Relaxed surfaces of RhBO3 (R-3c)

Miller indices refer to the conventional cell with roughly a = 4.6 Å, c = 14.5 Å. A slab's termination, or an adsorbate's site, needn't be the most stable one. Unless it was free, the lattice is the bulk crystal's, which may come from another functional.

A (10-14) slab (8 B, 24 O and 8 Rh atoms), relaxed in r2SCAN:
40
Lattice="4.6508 0 0 0 7.2101 0 0 0 23.9884" pbc="T T F"
O 0.704 2.702 7.2
O 3.947 6.307 7.2
O 1.366 0.043 7.88
B 0.029 3.599 7.936
O 3.285 3.648 7.88
B 4.622 7.204 7.936
Rh 2.292 1.846 8.024
Rh 2.359 5.451 8.024
O 3.961 0.885 8.781
O 0.69 4.49 8.781
O 1.638 2.122 9.864
O 3.012 5.727 9.864
Rh 4.65 1.204 10.635
B 2.333 3.025 10.645
O 3.699 3.012 10.634
Rh 0.001 4.809 10.635
O 0.952 6.617 10.634
B 2.318 6.63 10.645
O 3.011 0.293 11.434
O 1.64 3.898 11.434
O 0.686 1.522 12.554
O 3.965 5.127 12.554
B 4.643 2.395 13.343
B 0.008 6 13.343
Rh 2.325 0.612 13.353
O 3.277 2.408 13.354
Rh 2.326 4.217 13.353
O 1.374 6.013 13.354
O 0.687 3.299 14.124
O 3.964 6.904 14.124
O 1.635 0.93 15.208
O 3.015 4.536 15.208
Rh 0.033 3.574 15.964
Rh 4.617 7.18 15.964
B 2.296 1.822 16.052
O 3.692 1.772 16.109
O 0.959 5.377 16.109
B 2.354 5.427 16.052
O 1.621 2.718 16.788
O 3.03 6.323 16.788
